Relaxed surfaces of VTi6Zn3Al12Ga6 (R-3)

Miller indices refer to the conventional cell with roughly a = 14.7 Å, c = 6.8 Å. A slab's termination, or an adsorbate's site, needn't be the most stable one. Unless it was free, the lattice is the bulk crystal's, which may come from another functional.

A (0001) slab (48 Al, 24 Ga, 24 Ti, 4 V and 12 Zn atoms), relaxed in RPBE:
112
Lattice="14.9147 0 0 7.4574 12.9165 0 0 0 21.6467" pbc="T T F"
Zn 7.453 0.005 7.148
Ga 10.13 0.892 7.07
Ga 3.164 3.698 7.07
Ga 13.295 4.598 7.053
Zn 3.735 6.46 7.148
Zn 11.184 6.452 7.148
Ga 9.077 8.327 7.07
Ga 19.2 9.215 7.053
Ga 12.249 12.02 7.053
Al 2.597 0.931 7.183
Al 12.81 1.783 7.183
Al 15.425 2.733 7.226
Al 7.95 2.766 7.185
Al 5.878 4.648 7.185
Al 8.544 5.502 7.185
Al 13.808 7.386 7.179
Al 16.529 8.265 7.179
Al 6.966 10.202 7.183
Al 14.407 10.182 7.179
Al 9.569 11.108 7.226
Al 19.75 11.992 7.226
Ti 5.258 1.86 7.505
Ti 10.675 3.623 7.505
Ti 15.959 5.508 7.485
Ti 6.439 7.433 7.505
Ti 11.705 9.258 7.485
Ti 17.08 11.067 7.485
V 0 0 7.639
Ga 4.232 0.595 9.622
Al 6.94 1.576 9.606
Al 9.552 2.447 9.645
Al 4.801 3.421 9.645
Ga 12.284 3.367 9.622
Zn 14.876 4.294 9.622
Al 10.08 5.222 9.606
Ga 17.581 5.219 9.608
Al 5.352 6.118 9.606
Al 8.02 7.049 9.645
Al 15.41 7.081 9.618
Ga 10.644 7.998 9.608
Al 13.342 8.948 9.618
Ga 5.857 8.955 9.622
Al 15.993 9.805 9.618
Zn 18.673 10.737 9.622
Zn 11.195 10.803 9.622
Ga 16.519 12.616 9.608
Ti 11.712 0.612 9.744
Al 14.382 1.558 9.653
Ti 2.131 2.468 9.744
Ti 8.529 9.837 9.744
Al 21.289 11.676 9.653
Al 9.073 12.599 9.653
Ti 12.738 6.155 9.776
Ti 18.13 7.954 9.776
Ti 13.876 11.724 9.776
V 7.457 4.306 9.853
V 14.915 8.611 11.794
Ti 8.496 1.193 11.871
Ti 13.843 3.08 11.902
Ti 4.242 4.962 11.871
Ti 9.634 6.762 11.871
Ti 20.241 10.449 11.902
Ti 10.66 12.304 11.902
Ga 5.853 0.3 12.039
Al 13.299 0.317 11.994
Al 1.083 1.241 11.994
Zn 11.177 2.114 12.024
Zn 3.699 2.18 12.024
Al 6.38 3.112 12.029
Al 9.03 3.969 12.029
Ga 16.516 3.962 12.024
Ga 11.728 4.919 12.039
Al 6.962 5.836 12.029
Al 14.353 5.868 12.002
Al 17.02 6.798 12.041
Ga 4.791 7.698 12.039
Al 12.292 7.694 12.041
Zn 7.496 8.623 12.024
Ga 10.088 9.549 12.024
Al 17.572 9.496 12.002
Al 12.82 10.47 12.002
Al 15.432 11.341 12.041
Al 7.99 11.359 11.994
Ga 18.141 12.322 12.024
V 0 0 14.008
Ti 15.933 5.483 14.141
Ti 11.697 9.293 14.141
Ti 17.114 11.057 14.141
Ti 5.293 1.85 14.162
Ti 10.667 3.659 14.162
Ti 6.413 7.408 14.162
Al 2.622 0.925 14.42
Al 12.803 1.808 14.42
Al 6.947 10.184 14.42
Al 7.965 2.734 14.468
Al 15.407 2.715 14.464
Al 5.843 4.652 14.468
Al 8.564 5.531 14.468
Zn 11.188 6.465 14.498
Zn 18.637 6.457 14.498
Al 13.828 7.415 14.462
Al 16.494 8.268 14.462
Al 14.422 10.15 14.462
Al 9.562 11.133 14.464
Al 19.775 11.985 14.464
Zn 14.919 12.911 14.498
Ga 10.123 0.897 14.594
Ga 3.172 3.701 14.594
Ga 13.295 4.589 14.577
Ga 9.077 8.319 14.594
Ga 19.208 9.219 14.577
Ga 12.242 12.025 14.577

A (0001) slab with H added as an adsorbate (48 Al, 24 Ga, 1 H, 24 Ti, 4 V and 12 Zn atoms), relaxed in RPBE with the first 56 atoms held:
113
Lattice="14.9147 0 0 7.4574 12.9165 0 0 0 21.6467" pbc="T T F"
Ga 10.13 0.892 5.82
Ga 3.164 3.698 5.82
Ga 13.295 4.598 5.803
Ga 9.077 8.327 5.82
Ga 19.2 9.215 5.803
Ga 12.249 12.02 5.803
Zn 7.453 0.005 5.898
Al 2.597 0.931 5.933
Al 12.81 1.783 5.933
Al 7.95 2.766 5.935
Al 5.878 4.648 5.935
Al 8.544 5.502 5.935
Zn 3.735 6.46 5.898
Zn 11.184 6.452 5.898
Al 13.808 7.386 5.929
Al 16.529 8.265 5.929
Al 6.966 10.202 5.933
Al 14.407 10.182 5.929
Al 15.425 2.733 5.976
Al 9.569 11.108 5.976
Al 19.75 11.992 5.976
Ti 15.959 5.508 6.235
Ti 11.705 9.258 6.235
Ti 17.08 11.067 6.235
Ti 5.258 1.86 6.255
Ti 10.675 3.623 6.255
Ti 6.439 7.433 6.255
V 0 0 6.389
Ga 4.232 0.595 8.372
Al 6.94 1.576 8.356
Al 14.382 1.558 8.403
Al 9.552 2.447 8.395
Al 4.801 3.421 8.395
Ga 12.284 3.367 8.372
Zn 14.876 4.294 8.372
Al 10.08 5.222 8.356
Ga 17.581 5.219 8.358
Al 5.352 6.118 8.356
Al 8.02 7.049 8.395
Al 15.41 7.081 8.368
Ga 10.644 7.998 8.358
Al 13.342 8.948 8.368
Ga 5.857 8.955 8.372
Al 15.993 9.805 8.368
Zn 18.673 10.737 8.372
Zn 11.195 10.803 8.372
Al 21.289 11.676 8.403
Al 9.073 12.599 8.403
Ga 16.519 12.616 8.358
Ti 11.712 0.612 8.494
Ti 2.131 2.468 8.494
Ti 12.738 6.155 8.526
Ti 18.13 7.954 8.526
Ti 8.529 9.837 8.494
Ti 13.876 11.724 8.526
V 7.457 4.306 8.603
Ti 8.493 1.191 10.623
Ti 4.238 4.96 10.622
Ti 9.628 6.758 10.634
V 14.915 8.608 10.552
Al 13.299 0.317 10.744
Al 1.085 1.236 10.742
Ti 13.85 3.076 10.651
Al 6.941 5.842 10.746
Al 14.359 5.866 10.75
Al 17.572 9.498 10.749
Al 12.824 10.469 10.748
Ti 20.242 10.45 10.653
Al 7.992 11.355 10.741
Ti 10.661 12.3 10.652
Ga 5.853 0.296 10.786
Zn 11.174 2.137 10.776
Zn 3.7 2.175 10.771
Al 6.376 3.109 10.779
Al 9.031 3.966 10.785
Ga 16.519 3.958 10.769
Ga 11.732 4.923 10.805
Al 17.023 6.798 10.789
Ga 4.789 7.696 10.788
Al 12.3 7.705 10.764
Zn 7.495 8.622 10.773
Ga 10.09 9.546 10.77
Al 15.435 11.338 10.791
Ga 18.143 12.329 10.776
V 7.46 12.908 12.756
Ti 5.288 1.837 12.911
Ti 15.946 5.479 12.889
Ti 6.416 7.392 12.911
Ti 11.709 9.28 12.889
Ti 17.121 11.058 12.893
Ti 10.655 3.689 12.96
Al 8.477 5.518 13.145
Al 2.624 0.91 13.17
Al 12.807 1.808 13.168
Al 7.946 2.702 13.212
Al 15.415 2.704 13.212
Al 5.816 4.631 13.225
Zn 11.297 6.549 13.202
Al 13.873 7.42 13.216
Al 16.514 8.27 13.218
Al 6.956 10.173 13.167
Al 14.432 10.152 13.22
Al 9.565 11.12 13.213
Al 19.784 11.98 13.212
Ga 10.125 0.891 13.348
Ga 3.167 3.69 13.348
Ga 13.339 4.578 13.327
Zn 18.637 6.454 13.256
Ga 9.085 8.294 13.318
Ga 19.213 9.213 13.328
Ga 12.247 12.017 13.326
Zn 14.918 12.899 13.251
H 10.106 5.215 13.992

A (0001) slab with H added as an adsorbate (48 Al, 24 Ga, 1 H, 24 Ti, 4 V and 12 Zn atoms), relaxed in RPBE with the first 56 atoms held:
113
Lattice="14.9147 0 0 7.4574 12.9165 0 0 0 21.6467" pbc="T T F"
Ga 10.13 0.892 5.82
Ga 3.164 3.698 5.82
Ga 13.295 4.598 5.803
Ga 9.077 8.327 5.82
Ga 19.2 9.215 5.803
Ga 12.249 12.02 5.803
Zn 7.453 0.005 5.898
Al 2.597 0.931 5.933
Al 12.81 1.783 5.933
Al 7.95 2.766 5.935
Al 5.878 4.648 5.935
Al 8.544 5.502 5.935
Zn 3.735 6.46 5.898
Zn 11.184 6.452 5.898
Al 13.808 7.386 5.929
Al 16.529 8.265 5.929
Al 6.966 10.202 5.933
Al 14.407 10.182 5.929
Al 15.425 2.733 5.976
Al 9.569 11.108 5.976
Al 19.75 11.992 5.976
Ti 15.959 5.508 6.235
Ti 11.705 9.258 6.235
Ti 17.08 11.067 6.235
Ti 5.258 1.86 6.255
Ti 10.675 3.623 6.255
Ti 6.439 7.433 6.255
V 0 0 6.389
Ga 4.232 0.595 8.372
Al 6.94 1.576 8.356
Al 14.382 1.558 8.403
Al 9.552 2.447 8.395
Al 4.801 3.421 8.395
Ga 12.284 3.367 8.372
Zn 14.876 4.294 8.372
Al 10.08 5.222 8.356
Ga 17.581 5.219 8.358
Al 5.352 6.118 8.356
Al 8.02 7.049 8.395
Al 15.41 7.081 8.368
Ga 10.644 7.998 8.358
Al 13.342 8.948 8.368
Ga 5.857 8.955 8.372
Al 15.993 9.805 8.368
Zn 18.673 10.737 8.372
Zn 11.195 10.803 8.372
Al 21.289 11.676 8.403
Al 9.073 12.599 8.403
Ga 16.519 12.616 8.358
Ti 11.712 0.612 8.494
Ti 2.131 2.468 8.494
Ti 12.738 6.155 8.526
Ti 18.13 7.954 8.526
Ti 8.529 9.837 8.494
Ti 13.876 11.724 8.526
V 7.457 4.306 8.603
V 14.917 8.612 10.548
Ti 8.497 1.191 10.623
Ti 4.241 4.963 10.624
Ti 9.636 6.761 10.624
Al 13.3 0.317 10.747
Al 1.076 1.243 10.735
Zn 3.718 2.193 10.744
Ti 13.839 3.078 10.65
Al 14.354 5.87 10.749
Ga 10.1 9.534 10.746
Ti 20.242 10.45 10.652
Al 7.987 11.357 10.737
Ti 10.649 12.308 10.668
Ga 5.853 0.298 10.79
Zn 11.18 2.11 10.777
Al 6.382 3.111 10.777
Al 9.035 3.967 10.778
Ga 16.515 3.964 10.772
Ga 11.728 4.919 10.789
Al 6.963 5.835 10.777
Al 17.019 6.801 10.79
Ga 4.792 7.696 10.787
Al 12.294 7.695 10.789
Zn 7.497 8.621 10.773
Al 17.572 9.498 10.751
Al 12.82 10.47 10.752
Al 15.433 11.339 10.792
Ga 18.143 12.323 10.776
V 7.521 12.903 12.783
Ti 5.294 1.852 12.914
Ti 10.674 3.657 12.914
Ti 15.931 5.494 12.892
Ti 6.41 7.4 12.913
Ti 11.695 9.291 12.893
Ti 17.119 11.057 12.893
Al 2.663 0.978 13.076
Al 9.578 11.074 13.126
Al 12.821 1.8 13.185
Al 7.97 2.731 13.215
Al 15.397 2.75 13.195
Al 5.846 4.65 13.221
Al 8.567 5.524 13.217
Al 13.827 7.419 13.214
Al 16.493 8.272 13.214
Al 6.931 10.155 13.155
Al 14.422 10.155 13.219
Al 19.798 11.987 13.231
Ga 13.291 4.596 13.329
Zn 11.189 6.466 13.251
Zn 18.635 6.46 13.251
Ga 19.204 9.214 13.33
Ga 12.235 12.029 13.33
Zn 14.922 12.906 13.253
Ga 10.134 0.893 13.351
Ga 3.166 3.723 13.355
Ga 9.067 8.304 13.352
H 8.872 12.682 14.028

A (0001) slab with H added as an adsorbate (48 Al, 24 Ga, 1 H, 24 Ti, 4 V and 12 Zn atoms), relaxed in RPBE with the first 56 atoms held:
113
Lattice="14.9147 0 0 7.4574 12.9165 0 0 0 21.6467" pbc="T T F"
Ga 10.13 0.892 5.82
Ga 3.164 3.698 5.82
Ga 13.295 4.598 5.803
Ga 9.077 8.327 5.82
Ga 19.2 9.215 5.803
Ga 12.249 12.02 5.803
Zn 7.453 0.005 5.898
Al 2.597 0.931 5.933
Al 12.81 1.783 5.933
Al 7.95 2.766 5.935
Al 5.878 4.648 5.935
Al 8.544 5.502 5.935
Zn 3.735 6.46 5.898
Zn 11.184 6.452 5.898
Al 13.808 7.386 5.929
Al 16.529 8.265 5.929
Al 6.966 10.202 5.933
Al 14.407 10.182 5.929
Al 15.425 2.733 5.976
Al 9.569 11.108 5.976
Al 19.75 11.992 5.976
Ti 15.959 5.508 6.235
Ti 11.705 9.258 6.235
Ti 17.08 11.067 6.235
Ti 5.258 1.86 6.255
Ti 10.675 3.623 6.255
Ti 6.439 7.433 6.255
V 0 0 6.389
Ga 4.232 0.595 8.372
Al 6.94 1.576 8.356
Al 14.382 1.558 8.403
Al 9.552 2.447 8.395
Al 4.801 3.421 8.395
Ga 12.284 3.367 8.372
Zn 14.876 4.294 8.372
Al 10.08 5.222 8.356
Ga 17.581 5.219 8.358
Al 5.352 6.118 8.356
Al 8.02 7.049 8.395
Al 15.41 7.081 8.368
Ga 10.644 7.998 8.358
Al 13.342 8.948 8.368
Ga 5.857 8.955 8.372
Al 15.993 9.805 8.368
Zn 18.673 10.737 8.372
Zn 11.195 10.803 8.372
Al 21.289 11.676 8.403
Al 9.073 12.599 8.403
Ga 16.519 12.616 8.358
Ti 11.712 0.612 8.494
Ti 2.131 2.468 8.494
Ti 12.738 6.155 8.526
Ti 18.13 7.954 8.526
Ti 8.529 9.837 8.494
Ti 13.876 11.724 8.526
V 7.457 4.306 8.603
Ti 8.495 1.192 10.623
Ti 13.837 3.072 10.649
Ti 4.229 4.965 10.644
Ti 9.634 6.761 10.624
V 14.925 8.603 10.565
Al 13.298 0.316 10.742
Al 1.084 1.244 10.741
Al 14.357 5.867 10.75
Al 17.581 9.506 10.735
Ti 20.242 10.449 10.656
Al 12.821 10.469 10.747
Al 7.991 11.36 10.743
Ti 10.661 12.306 10.652
Ga 5.854 0.301 10.785
Zn 11.175 2.113 10.772
Zn 3.696 2.182 10.771
Al 6.379 3.111 10.774
Al 9.032 3.967 10.779
Ga 16.504 3.972 10.768
Ga 11.732 4.921 10.787
Al 6.96 5.835 10.78
Al 17.027 6.799 10.759
Ga 4.795 7.705 10.78
Al 12.292 7.697 10.786
Zn 7.496 8.622 10.771
Ga 10.086 9.55 10.769
Al 15.431 11.339 10.794
Ga 18.14 12.323 10.773
V 0.002 0.005 12.756
Ti 5.3 1.844 12.909
Ti 10.676 3.661 12.913
Ti 15.964 5.544 12.91
Ti 6.417 7.41 12.918
Ti 11.689 9.3 12.887
Ti 17.114 11.051 12.896
Al 2.618 0.923 13.171
Al 12.813 1.81 13.168
Al 7.981 2.725 13.217
Al 15.414 2.733 13.209
Al 5.882 4.623 13.236
Al 8.578 5.53 13.22
Al 13.795 7.43 13.204
Al 16.429 8.355 13.154
Al 6.947 10.187 13.172
Al 14.383 10.185 13.236
Al 9.557 11.137 13.215
Al 19.779 11.986 13.216
Ga 3.195 3.666 13.309
Ga 13.293 4.6 13.32
Zn 3.851 6.404 13.254
Zn 11.187 6.47 13.254
Ga 9.077 8.325 13.346
Ga 19.204 9.216 13.327
Ga 12.234 12.036 13.326
Zn 14.926 12.914 13.256
Ga 10.135 0.896 13.351
H 17.043 6.761 13.962
